Relaxed structures from a DFT study of interstitial H in amorphous In-Ga-Zn oxide (In:Ga:Zn = 1:2:1)

They can include metastable forms and reference structures, such as a clean host or a free molecule. Learned potentials proposed many of the starting structures, and made any amorphous part.

A periodic cell (Ga36HIn18O99Zn18, charge +1), relaxed in r2SCAN:
172
Lattice="12.8074 0 0 0 12.8074 0 0 0 12.8074" pbc="T T T"
Ga 12.568 8.346 0.138
O 10.118 0.173 0.155
O 4.157 8.498 0.234
O 8.53 2.643 0.348
Ga 1.612 5.513 0.334
Zn 5.953 9.516 0.429
O 11.468 9.857 0.473
Ga 8.367 12.283 0.56
O 2.621 1.847 0.739
O 6.996 6.591 0.721
O 8.567 10.426 0.741
O 5.592 11.442 0.654
O 0.361 12.575 0.74
In 4.742 6.401 0.828
Ga 11.263 5.458 0.866
O 5.589 1.699 1.207
O 11.376 7.299 1.213
Zn 11.793 1.141 1.378
O 1.113 9.181 1.372
O 0.164 5.049 1.498
Ga 1.985 0.363 1.602
In 4.094 3.108 1.606
O 2.731 6.304 1.656
O 9.744 4.994 1.828
Ga 9.197 3.21 1.953
O 5.294 4.758 2.042
Zn 8.26 6.251 2.025
In 12.491 10.777 1.99
O 7.858 0.06 2.196
O 6.59 8.983 2.192
Ga 8.287 9.574 2.376
In 5.676 12.642 2.432
O 10.735 2.373 2.525
O 3.434 12.586 2.61
In 2.395 8.036 2.705
O 11.249 12.369 2.797
O 0.737 1.218 2.88
Ga 10.968 7.803 2.928
O 9.104 7.914 2.913
O 7.971 2.995 3.269
Zn 0.473 5.58 3.345
Zn 9.409 12.588 3.341
O 3.355 9.729 3.37
O 3.228 2.854 3.499
O 11.582 9.426 3.471
O 4.601 7.139 3.578
O 0.945 11.455 3.627
Ga 5.603 5.506 3.663
O 9.029 10.587 3.793
Ga 1.473 2.555 3.923
O 7.44 5.794 3.855
In 5.311 9.1 3.874
Ga 2.761 11.401 3.877
O 6.184 11.052 3.993
Ga 11.378 2.992 4.129
O 0.203 3.847 4.139
O 11.704 6.59 4.109
Ga 12.516 12.78 4.117
O 5.77 1.05 4.222
O 1.674 6.816 4.397
Ga 7.445 1.71 4.497
Zn 8.301 4.272 4.731
Zn 8.214 7.311 4.772
O 8.889 0.656 5.019
Ga 10.733 10.081 4.974
O 11.84 1.446 5.053
O 10.217 4.138 5.051
O 4.718 4.823 5.106
Zn 3.429 6.268 5.069
In 4.025 1.759 5.177
O 7.016 8.706 5.237
Ga 7.743 10.471 5.165
O 3.577 12.306 5.323
O 1.876 1.814 5.561
Ga 10.89 5.755 5.576
O 11.644 11.6 5.599
Zn 5.238 11.484 5.689
O 7.188 3.069 5.833
O 1.513 9.402 5.936
O 9.612 6.993 6.048
In 0.47 7.536 6.113
O 4.608 9.54 6.078
O 9.31 9.936 6.247
O 11.677 8.966 6.346
In 10.497 0.719 6.503
O 6.957 11.491 6.479
O 12.306 5.717 6.715
Ga 0.149 10.508 6.738
O 3.918 7.119 6.797
O 1.219 12.022 6.787
In 5.654 4.353 6.949
O 6.833 6.128 6.94
Ga 3.006 8.844 6.94
Ga 0.964 1.033 6.955
O 4.529 2.553 7.015
In 5.986 8.069 7.063
Zn 3.061 11.829 7.163
Ga 9.813 8.422 7.261
H 9.641 11.185 7.266
Zn 7.657 2.4 7.554
O 9.604 2.244 7.69
O 12.145 1.093 7.772
O 9.518 12.022 7.799
O 1.696 7.599 7.937
O 1.847 4.757 7.966
Ga 7.649 12.026 8.015
Zn 3.045 3.247 8.136
O 8.012 8.073 8.226
O 2.052 1.56 8.332
Ga 0.086 4.968 8.34
Ga 3.046 6.206 8.273
O 3.072 10.156 8.28
O 4.661 12.245 8.276
Ga 7.966 6.05 8.424
O 7.286 4.037 8.551
O 4.455 4.948 8.596
O 9.776 5.66 8.641
Zn 10.149 3.782 8.742
O 0.098 10.183 8.65
O 7.416 0.861 8.822
O 5.288 8.759 8.9
O 10.382 8.711 8.983
Ga 4.937 10.578 9.101
Zn 9.265 1.232 9.347
O 12.032 3.572 9.418
O 6.992 11.023 9.437
In 3.533 0.774 9.546
O 12.471 6.236 9.547
Ga 1.735 10.452 9.531
Zn 12.526 1.479 9.577
In 8.143 9.282 10.006
Ga 11.569 9.867 9.954
O 3.105 6.648 10.117
O 3.471 2.856 10.195
O 2.14 12.097 10.154
In 10.592 6.855 10.283
In 1.136 7.42 10.305
Ga 7.582 3.985 10.394
O 7.682 5.849 10.35
Zn 6.561 12.773 10.449
O 10.665 0.851 10.513
O 9.152 3.012 10.467
In 4.453 4.653 10.734
In 4.462 8.223 10.847
O 9.884 10.607 10.771
O 2.037 9.233 10.871
O 4.522 10.438 10.892
O 12.416 11.367 11.04
O 4.838 0.439 11.135
O 12.008 8.424 11.067
O 0.754 1.324 11.166
Ga 12.036 4.003 11.3
O 6.245 3.348 11.453
O 9.088 7.872 11.453
O 6.628 8.734 11.467
Ga 10.802 12.077 11.488
O 5.317 6.349 11.574
O 0.96 4.429 11.666
Ga 1.076 12.365 11.715
In 2.127 2.747 11.781
O 10.957 5.404 11.845
Ga 7.266 6.981 11.78
O 7.602 0.478 11.978
Ga 9.87 2 11.971
Ga 4.34 11.797 12.16
O 1.032 7.097 12.386
Zn 9.824 9.348 12.485
O 11.422 2.762 12.563
Ga 6.778 2.057 12.708
O 3.371 4.441 12.714
Zn 2.503 9.609 12.789
O 2.593 11.661 12.801

A periodic cell (Ga36HIn18O99Zn18, charge +1), relaxed in HSE06:
172
Lattice="12.8074 0 0 0 12.8074 0 0 0 12.8074" pbc="T T T"
O 10.119 0.172 0.136
Ga 12.571 8.35 0.141
O 4.16 8.477 0.21
O 8.538 2.627 0.345
Ga 1.606 5.522 0.342
Zn 5.933 9.504 0.437
O 11.485 9.861 0.478
Ga 8.377 12.28 0.558
O 2.622 1.855 0.749
O 6.981 6.581 0.712
O 8.582 10.426 0.745
O 5.573 11.433 0.661
O 0.372 12.574 0.748
In 4.729 6.375 0.8
Ga 11.259 5.477 0.862
O 5.592 1.705 1.207
O 11.367 7.312 1.212
Zn 11.789 1.12 1.391
O 1.12 9.171 1.381
O 0.156 5.075 1.5
Ga 1.987 0.369 1.607
In 4.1 3.102 1.616
O 2.735 6.326 1.642
O 9.732 4.996 1.796
Ga 9.208 3.212 1.942
Zn 8.247 6.254 2.024
In 12.498 10.772 1.995
O 5.267 4.77 2.053
O 7.856 0.041 2.191
O 6.592 8.988 2.197
Ga 8.284 9.583 2.376
In 5.679 12.641 2.426
O 10.751 2.393 2.513
O 3.434 12.572 2.6
In 2.399 8.036 2.711
O 11.25 12.363 2.796
O 0.744 1.21 2.89
Ga 10.962 7.811 2.925
O 9.101 7.919 2.908
O 7.991 2.987 3.261
Zn 0.464 5.58 3.36
O 3.357 9.72 3.38
Zn 9.4 12.578 3.356
O 3.236 2.833 3.503
O 11.565 9.434 3.467
O 4.598 7.152 3.597
O 0.947 11.455 3.622
Ga 5.597 5.523 3.666
O 9.018 10.582 3.8
Ga 1.482 2.542 3.932
O 7.434 5.797 3.857
In 5.313 9.101 3.872
Ga 2.764 11.397 3.87
O 6.181 11.042 3.992
Ga 11.387 2.994 4.123
O 0.217 3.836 4.132
O 11.69 6.593 4.099
Ga 12.514 12.773 4.114
O 5.772 1.051 4.211
O 1.67 6.832 4.397
Ga 7.444 1.716 4.493
Zn 8.308 4.266 4.717
Zn 8.218 7.321 4.762
O 8.894 0.675 5.02
O 11.83 1.442 5.04
O 10.231 4.152 5.034
Ga 10.742 10.079 4.983
O 4.728 4.849 5.115
Zn 3.434 6.29 5.082
In 4.032 1.749 5.177
O 7.008 8.702 5.247
Ga 7.741 10.459 5.171
O 3.582 12.296 5.32
O 1.883 1.8 5.562
Ga 10.892 5.768 5.571
O 11.652 11.597 5.597
Zn 5.241 11.463 5.687
O 7.189 3.074 5.825
O 1.516 9.404 5.951
O 9.609 6.994 6.051
In 0.475 7.547 6.12
O 4.606 9.53 6.09
O 9.317 9.931 6.246
O 11.686 8.966 6.337
In 10.504 0.741 6.502
O 6.964 11.488 6.476
O 12.305 5.734 6.714
Ga 0.151 10.51 6.738
O 3.917 7.12 6.821
O 1.216 12.022 6.805
Ga 0.977 1.031 6.965
O 4.533 2.576 6.987
In 5.648 4.365 6.953
O 6.81 6.14 6.983
Ga 3.002 8.839 6.955
In 5.978 8.073 7.069
Zn 3.059 11.819 7.16
Ga 9.808 8.421 7.264
H 9.647 11.2 7.252
Zn 7.66 2.408 7.547
O 9.608 2.254 7.686
O 12.155 1.12 7.763
O 9.517 12.036 7.772
O 1.689 7.591 7.924
O 1.847 4.76 7.977
Ga 7.652 12.016 8.012
Zn 3.057 3.247 8.143
O 8.017 8.079 8.238
O 2.092 1.549 8.317
Ga 0.092 4.991 8.339
Ga 3.044 6.205 8.285
O 3.062 10.147 8.291
O 4.65 12.233 8.289
Ga 7.963 6.062 8.443
O 7.28 4.035 8.55
O 4.441 4.929 8.616
O 0.085 10.195 8.649
O 9.767 5.667 8.663
O 7.417 0.851 8.81
Zn 10.149 3.79 8.754
O 5.297 8.766 8.899
O 10.397 8.701 8.974
Ga 4.918 10.572 9.108
Zn 9.257 1.241 9.335
O 12.036 3.597 9.419
O 7.007 11.016 9.436
Ga 1.718 10.458 9.529
In 3.524 0.758 9.561
Zn 12.507 1.492 9.585
O 12.482 6.249 9.554
In 8.134 9.275 10.009
Ga 11.568 9.861 9.954
O 3.105 6.692 10.107
O 3.468 2.837 10.22
O 2.135 12.095 10.155
In 10.6 6.866 10.281
In 1.138 7.429 10.315
Ga 7.581 3.978 10.386
O 7.671 5.839 10.356
Zn 6.566 12.768 10.442
O 10.657 0.852 10.502
O 9.146 3.006 10.464
In 4.467 4.616 10.744
In 4.491 8.205 10.841
O 9.889 10.604 10.761
O 1.973 9.253 10.878
O 4.511 10.413 10.896
O 12.412 11.377 11.037
O 4.836 0.408 11.124
O 11.99 8.426 11.075
O 0.771 1.321 11.158
Ga 12.044 4.023 11.298
O 6.255 3.332 11.448
O 9.084 7.877 11.438
O 6.629 8.716 11.462
Ga 10.799 12.08 11.469
O 5.308 6.322 11.562
O 0.967 4.421 11.688
Ga 1.075 12.363 11.717
In 2.123 2.744 11.796
O 10.97 5.42 11.841
Ga 7.27 6.973 11.78
O 7.591 0.465 11.986
Ga 9.878 2.003 11.962
Ga 4.334 11.782 12.158
O 1.022 7.096 12.383
O 11.425 2.769 12.532
Zn 9.84 9.357 12.474
Ga 6.786 2.048 12.71
O 3.38 4.437 12.721
Zn 2.502 9.598 12.777
O 2.59 11.657 12.79

A periodic cell (Ga36HIn18O99Zn18, charge -1), relaxed in r2SCAN:
172
Lattice="12.8074 0 0 0 12.8074 0 0 0 12.8074" pbc="T T T"
O 2.692 11.755 0.089
O 10.218 0.026 0.228
O 11.519 10.17 0.232
Ga 1.289 5.709 0.301
O 3.981 8.45 0.322
O 8.601 2.503 0.359
Zn 5.834 9.393 0.51
In 4.71 6.043 0.644
Ga 8.457 12.161 0.561
O 6.88 6.516 0.736
O 8.608 10.308 0.732
O 5.617 11.347 0.719
O 2.645 1.841 0.768
Ga 11.052 5.692 0.791
O 0.433 12.676 0.803
O 11.19 7.578 1.022
O 5.682 1.517 1.179
O 1.09 9.223 1.229
Zn 11.806 1.166 1.411
O 2.691 6.14 1.408
O 12.725 5.321 1.491
In 4.248 2.932 1.606
Ga 2.049 0.394 1.737
O 9.599 5.058 1.709
Ga 9.235 3.225 1.923
In 12.533 10.829 1.962
O 5.308 4.651 2.095
Zn 8.125 6.336 2.127
O 7.906 12.759 2.18
In 2.651 8.043 2.326
O 6.543 8.988 2.267
Ga 8.257 9.535 2.385
In 5.754 12.524 2.517
O 10.751 2.379 2.571
O 3.511 12.589 2.709
O 9.085 7.921 2.846
Ga 10.917 7.821 2.885
O 11.344 12.418 2.854
O 0.862 1.224 3.048
O 7.979 3.002 3.229
Zn 0.433 5.696 3.316
Zn 9.474 12.642 3.316
O 11.519 9.484 3.356
O 3.379 9.703 3.357
O 3.326 2.806 3.486
O 4.559 7.126 3.472
O 1.012 11.429 3.555
Ga 5.564 5.501 3.66
O 8.942 10.632 3.764
Ga 1.562 2.675 3.949
O 7.387 5.811 3.922
Ga 2.815 11.361 3.943
O 0.237 3.92 4.029
In 5.282 9.064 3.981
O 11.701 6.677 4.095
O 1.753 6.961 4.115
O 5.835 1.073 4.205
Ga 11.432 2.99 4.164
O 6.103 11.015 4.151
Ga 12.637 12.757 4.228
Ga 7.498 1.739 4.515
Zn 8.351 4.264 4.687
O 10.255 4.259 4.805
Ga 10.586 10.171 4.808
O 8.965 0.715 4.97
Zn 3.403 6.377 5.016
O 4.66 4.874 5.111
O 11.957 1.49 5.165
In 4.075 1.711 5.165
Ga 7.677 10.388 5.199
Zn 8.008 7.002 5.346
O 6.913 8.604 5.365
O 3.607 12.331 5.394
O 11.496 11.63 5.504
O 1.942 2.202 5.686
Ga 11.115 5.631 5.718
In 0.574 7.774 5.766
O 7.249 3.085 5.864
O 1.535 9.609 5.932
Zn 5.222 11.468 6.038
O 9.772 6.871 6.146
O 9.261 9.747 6.085
O 11.734 9.084 6.207
O 4.528 9.58 6.216
O 0.991 12.285 6.246
H 12.68 6.28 6.347
In 10.496 0.638 6.533
O 7.066 11.486 6.532
Ga 0.071 10.681 6.622
Ga 0.815 1.261 6.815
O 3.874 7.115 6.762
In 5.675 4.351 6.893
O 6.931 6.085 6.852
O 4.582 2.552 6.999
O 11.735 4.434 7.04
Ga 10.144 8.444 7.02
Ga 2.94 8.993 7.125
In 5.836 8.032 7.219
Zn 2.774 12.188 7.176
O 9.6 2.217 7.646
Zn 7.663 2.347 7.635
O 12.171 1.157 7.874
Zn 2.956 3.128 7.925
O 1.714 7.718 7.901
O 2.274 1.199 8.047
O 1.881 4.737 7.986
Ga 7.916 11.916 8.046
O 9.716 12.157 8.013
O 4.695 12.199 8.24
Ga 3.058 6.229 8.286
O 2.663 10.513 8.274
Zn 10.372 3.789 8.372
Ga 0.1 4.797 8.411
O 12.663 10.443 8.536
O 7.212 4.008 8.637
O 4.585 5.105 8.564
Ga 7.851 5.952 8.565
O 7.437 7.82 8.642
O 9.658 5.577 8.726
O 7.462 0.788 8.815
O 10.12 8.64 8.82
O 4.698 8.822 8.836
Ga 4.435 10.629 9.159
Zn 9.504 1.008 9.257
O 12.435 6.313 9.301
In 3.73 0.814 9.525
O 7.157 10.951 9.451
O 12.124 3.51 9.629
Zn 12.47 1.437 9.718
Ga 11.292 9.837 9.656
Ga 1.358 10.782 9.69
O 3.492 2.851 9.984
O 2.987 6.711 10.108
In 1.066 7.57 10.085
In 8.055 9.217 10.07
In 10.562 6.757 10.217
O 2.357 12.222 10.283
Ga 7.842 3.799 10.419
Zn 6.69 12.655 10.384
O 9.317 2.77 10.462
O 7.761 5.644 10.55
O 10.819 0.649 10.635
In 4.82 4.428 10.563
O 11.901 8.506 10.849
O 1.881 9.38 10.789
O 9.981 10.588 10.766
In 4.398 8.165 10.869
O 4.479 10.412 10.986
O 12.78 11.491 11.011
O 4.999 0.424 11.151
O 0.907 1.492 11.184
O 6.416 3.134 11.366
O 5.308 6.293 11.438
O 9.066 7.824 11.43
Ga 12.075 3.867 11.46
O 6.529 8.648 11.542
Ga 11.079 11.839 11.67
In 2.354 2.844 11.781
O 11.016 5.371 11.797
Ga 7.224 6.896 11.798
Ga 1.269 12.592 11.829
O 1.01 4.401 11.85
O 7.708 0.322 11.971
Ga 9.936 1.78 11.975
O 0.857 7.206 12.198
Ga 4.437 11.838 12.215
O 3.898 4.134 12.547
Zn 9.853 9.244 12.495
Zn 2.473 9.762 12.628
Ga 6.872 1.877 12.678
O 11.428 2.636 12.671
Ga 12.537 8.552 12.748

A periodic cell (Ga36HIn18O99Zn18, charge -1), relaxed in HSE06:
172
Lattice="12.8074 0 0 0 12.8074 0 0 0 12.8074" pbc="T T T"
O 2.691 11.764 0.079
O 10.217 0.037 0.193
O 11.542 10.149 0.244
Ga 1.293 5.716 0.31
O 3.985 8.452 0.317
O 8.607 2.504 0.352
Zn 5.817 9.394 0.52
Ga 8.464 12.17 0.549
In 4.707 6.027 0.647
O 6.874 6.506 0.74
O 8.62 10.322 0.725
O 5.601 11.349 0.732
O 2.656 1.844 0.773
Ga 11.066 5.689 0.801
O 0.441 12.669 0.801
O 11.217 7.561 1.04
O 5.689 1.532 1.182
O 1.106 9.217 1.24
Zn 11.808 1.165 1.389
O 2.701 6.167 1.397
O 12.737 5.317 1.498
In 4.252 2.929 1.617
Ga 2.051 0.395 1.728
O 9.603 5.053 1.698
Ga 9.239 3.224 1.914
In 12.541 10.821 1.96
O 5.284 4.658 2.109
Zn 8.133 6.339 2.127
O 7.903 12.749 2.169
In 2.651 8.051 2.336
O 6.556 9 2.266
Ga 8.269 9.546 2.373
O 10.762 2.392 2.546
In 5.756 12.531 2.513
O 3.506 12.581 2.7
O 9.095 7.932 2.819
O 11.33 12.405 2.828
Ga 10.921 7.83 2.883
O 0.851 1.225 3.023
O 7.99 2.989 3.22
Zn 0.437 5.691 3.33
Zn 9.458 12.632 3.323
O 11.522 9.486 3.36
O 3.383 9.702 3.37
O 3.327 2.787 3.489
O 4.569 7.142 3.484
O 1.008 11.443 3.561
Ga 5.566 5.515 3.663
O 8.942 10.627 3.767
Ga 1.563 2.651 3.945
O 7.39 5.811 3.925
Ga 2.815 11.366 3.939
O 0.251 3.906 4.025
In 5.292 9.072 3.966
Ga 11.44 2.991 4.14
O 11.693 6.675 4.094
O 1.757 6.973 4.105
O 5.833 1.071 4.198
O 6.108 11.011 4.151
Ga 12.607 12.765 4.188
Ga 7.492 1.741 4.511
Zn 8.355 4.253 4.671
O 10.264 4.251 4.794
Ga 10.598 10.18 4.81
O 8.96 0.723 4.97
Zn 3.411 6.399 5.024
O 11.937 1.48 5.129
O 4.668 4.9 5.114
In 4.073 1.699 5.165
Ga 7.681 10.38 5.2
Zn 7.981 6.999 5.367
O 6.899 8.609 5.374
O 3.615 12.324 5.392
O 11.52 11.632 5.494
O 1.94 2.144 5.662
Ga 11.097 5.639 5.695
In 0.564 7.766 5.761
O 7.245 3.089 5.852
O 1.522 9.578 5.945
Zn 5.225 11.438 6.03
O 9.763 6.873 6.145
O 9.27 9.743 6.072
O 11.732 9.077 6.205
O 4.514 9.565 6.236
H 12.751 6.244 6.305
O 1.013 12.248 6.327
In 10.51 0.671 6.522
O 7.067 11.462 6.54
Ga 0.072 10.667 6.631
Ga 0.855 1.23 6.838
O 3.871 7.111 6.789
In 5.667 4.361 6.889
O 6.907 6.091 6.869
O 4.584 2.573 6.967
O 11.723 4.499 7.046
Ga 10.145 8.445 7.014
Ga 2.924 8.974 7.133
In 5.819 8.045 7.227
Zn 2.804 12.168 7.192
O 9.604 2.242 7.632
Zn 7.666 2.361 7.626
O 12.185 1.206 7.852
O 1.714 7.703 7.921
Zn 2.998 3.146 7.973
O 1.877 4.736 8.005
Ga 7.932 11.917 8.036
O 9.721 12.193 7.976
O 2.308 1.219 8.055
Ga 3.051 6.225 8.304
O 2.644 10.478 8.29
O 4.667 12.175 8.274
Zn 10.375 3.814 8.363
Ga 0.1 4.822 8.411
O 12.642 10.428 8.544
O 7.21 4.017 8.63
O 4.553 5.055 8.579
Ga 7.84 5.958 8.572
O 7.424 7.821 8.631
O 7.463 0.786 8.794
O 9.641 5.59 8.757
O 10.114 8.635 8.81
O 4.721 8.822 8.866
Zn 9.498 1.028 9.232
Ga 4.376 10.611 9.187
O 12.438 6.319 9.325
O 7.224 10.959 9.463
In 3.709 0.796 9.552
O 12.129 3.533 9.629
Zn 12.471 1.468 9.712
Ga 11.284 9.81 9.661
Ga 1.326 10.774 9.693
O 3.503 2.829 10.022
O 2.993 6.732 10.117
In 1.07 7.567 10.097
In 8.027 9.193 10.061
In 10.565 6.762 10.228
O 2.345 12.2 10.273
Ga 7.831 3.807 10.41
Zn 6.698 12.656 10.37
O 9.298 2.779 10.458
O 7.731 5.647 10.55
O 10.814 0.678 10.608
In 4.817 4.412 10.583
O 1.818 9.386 10.806
O 10 10.599 10.761
In 4.419 8.147 10.882
O 11.876 8.491 10.863
O 4.45 10.389 11.009
O 12.768 11.518 11.007
O 4.997 0.394 11.14
O 0.936 1.488 11.171
O 6.417 3.135 11.364
O 9.056 7.836 11.416
Ga 12.084 3.889 11.456
O 5.296 6.273 11.453
O 6.523 8.632 11.543
Ga 11.071 11.877 11.625
In 2.352 2.846 11.801
O 11.022 5.38 11.807
Ga 7.219 6.89 11.809
Ga 1.269 12.59 11.826
O 1.017 4.399 11.87
O 7.694 0.325 11.976
Ga 9.938 1.802 11.958
O 0.85 7.201 12.2
Ga 4.435 11.83 12.221
Zn 9.864 9.28 12.459
O 11.438 2.638 12.642
O 3.899 4.125 12.56
Zn 2.479 9.759 12.622
Ga 6.878 1.882 12.679
Ga 12.543 8.546 12.759

A periodic cell (Ga36HIn18O99Zn18, charge +1), relaxed in r2SCAN:
172
Lattice="12.8074 0 0 0 12.8074 0 0 0 12.8074" pbc="T T T"
Zn 2.522 9.658 0.008
O 10.112 0.188 0.137
Ga 12.59 8.349 0.157
O 8.506 2.654 0.313
Ga 1.617 5.498 0.324
O 4.154 8.532 0.255
Zn 5.974 9.535 0.425
O 11.457 9.83 0.517
O 2.693 1.817 0.642
Ga 8.363 12.293 0.554
O 6.988 6.597 0.742
O 8.552 10.442 0.742
O 5.594 11.457 0.657
O 0.362 12.585 0.711
In 4.75 6.434 0.838
Ga 11.271 5.456 0.892
Zn 11.821 1.263 1.171
O 5.598 1.677 1.197
O 11.48 7.273 1.266
O 1.123 9.22 1.377
Ga 2.059 0.327 1.483
O 0.177 4.992 1.489
In 4.117 3.103 1.553
O 2.728 6.295 1.644
O 9.737 5.003 1.831
Ga 9.188 3.216 1.911
O 5.295 4.756 2.004
In 12.461 10.775 2.026
Zn 8.271 6.323 2.067
O 7.862 0.055 2.198
O 6.578 9.013 2.192
Ga 8.29 9.566 2.378
In 5.689 12.621 2.447
O 10.75 2.383 2.457
O 3.419 12.603 2.63
O 0.78 1.369 2.69
In 2.405 8.037 2.683
O 9.147 7.95 2.798
O 11.251 12.358 2.815
Ga 10.969 7.806 2.942
O 7.956 2.988 3.223
Zn 0.472 5.604 3.313
O 3.312 9.746 3.39
Zn 9.407 12.567 3.354
O 3.277 2.894 3.469
O 4.584 7.145 3.519
O 11.612 9.417 3.543
Ga 5.593 5.499 3.621
O 0.908 11.544 3.672
Ga 12.629 0.22 3.843
Ga 1.522 2.635 3.84
O 9.02 10.581 3.811
O 7.427 5.776 3.852
In 5.284 9.109 3.861
Ga 2.741 11.425 3.905
Ga 11.397 3.015 4.047
O 6.159 11.043 4.025
O 0.219 3.87 4.132
O 11.708 6.586 4.13
O 5.76 1.047 4.211
O 1.678 6.812 4.375
Ga 7.423 1.727 4.475
Zn 8.323 4.236 4.679
O 8.892 0.718 4.98
O 11.841 1.434 4.97
O 10.232 4.104 5.003
Zn 3.436 6.296 5.046
Ga 10.649 9.929 5.016
In 4 1.713 5.15
O 4.721 4.862 5.085
Zn 7.955 7.023 5.214
O 6.933 8.63 5.228
Ga 7.723 10.371 5.173
O 1.827 1.699 5.403
O 3.58 12.292 5.353
Ga 10.899 5.709 5.575
O 7.194 3.083 5.822
Zn 5.252 11.482 5.761
O 1.478 9.357 5.936
O 11.371 11.424 5.998
O 9.616 6.888 6.126
In 0.467 7.468 6.098
O 4.569 9.55 6.091
O 9.227 9.726 6.204
O 11.666 8.854 6.4
In 10.443 0.93 6.456
O 6.995 11.409 6.5
O 12.319 5.643 6.709
O 3.91 7.12 6.792
Ga 0.146 10.392 6.828
H 10.715 11.422 6.759
O 1.133 11.962 6.762
Ga 0.948 0.991 6.872
O 4.514 2.585 6.945
In 5.654 4.364 6.908
O 6.865 6.161 6.871
Ga 2.979 8.842 6.945
In 5.928 8.103 7.093
Zn 2.992 11.842 7.183
Ga 9.812 8.351 7.31
Zn 7.627 2.415 7.578
O 12.161 1.246 7.694
O 9.585 2.402 7.662
O 9.65 12.274 7.841
O 1.687 7.569 7.933
O 1.845 4.728 7.996
Ga 7.851 11.979 7.951
Zn 3.04 3.218 8.091
O 2.173 1.444 8.162
O 4.653 12.228 8.238
Ga 3.04 6.193 8.268
O 7.973 8.035 8.264
O 3.049 10.153 8.277
Ga 0.08 4.955 8.36
O 7.251 4.092 8.538
Ga 7.942 6.052 8.457
O 4.482 4.978 8.569
O 7.423 0.843 8.745
O 9.758 5.699 8.703
O 0.117 10.117 8.715
Zn 10.122 3.827 8.813
O 5.267 8.772 8.925
O 10.345 8.714 9.03
Zn 9.388 1.075 9.149
Ga 4.996 10.604 9.091
O 12.021 3.582 9.444
O 7.056 11.024 9.384
In 3.564 0.76 9.525
Zn 12.476 1.51 9.54
O 12.461 6.247 9.544
Ga 1.767 10.434 9.567
In 8.15 9.283 10.017
Ga 11.553 9.86 9.991
O 3.461 2.858 10.122
O 3.1 6.637 10.112
O 2.14 12.103 10.152
In 10.59 6.857 10.328
In 1.135 7.414 10.313
Zn 6.623 0.01 10.354
O 9.12 3.012 10.435
Ga 7.557 3.98 10.39
O 7.642 5.845 10.377
O 10.675 0.872 10.497
In 4.447 4.676 10.708
O 9.884 10.608 10.798
In 4.438 8.247 10.863
O 2.078 9.217 10.903
O 4.536 10.471 10.877
O 12.405 11.369 11.046
O 4.894 0.457 11.093
O 0.746 1.346 11.109
O 12.018 8.422 11.096
Ga 12.029 3.998 11.316
O 6.209 3.338 11.431
O 9.082 7.871 11.489
O 6.623 8.743 11.473
Ga 10.79 12.096 11.473
O 5.293 6.372 11.586
In 2.14 2.757 11.725
O 0.951 4.424 11.658
Ga 1.056 12.391 11.68
Ga 7.255 6.989 11.801
Ga 9.805 1.996 11.9
O 10.961 5.395 11.873
O 7.609 0.476 11.953
Ga 4.386 11.834 12.136
O 1.045 7.093 12.394
O 11.387 2.725 12.53
Zn 9.81 9.355 12.516
Ga 6.759 2.039 12.676
O 3.361 4.429 12.678
O 2.623 11.718 12.791
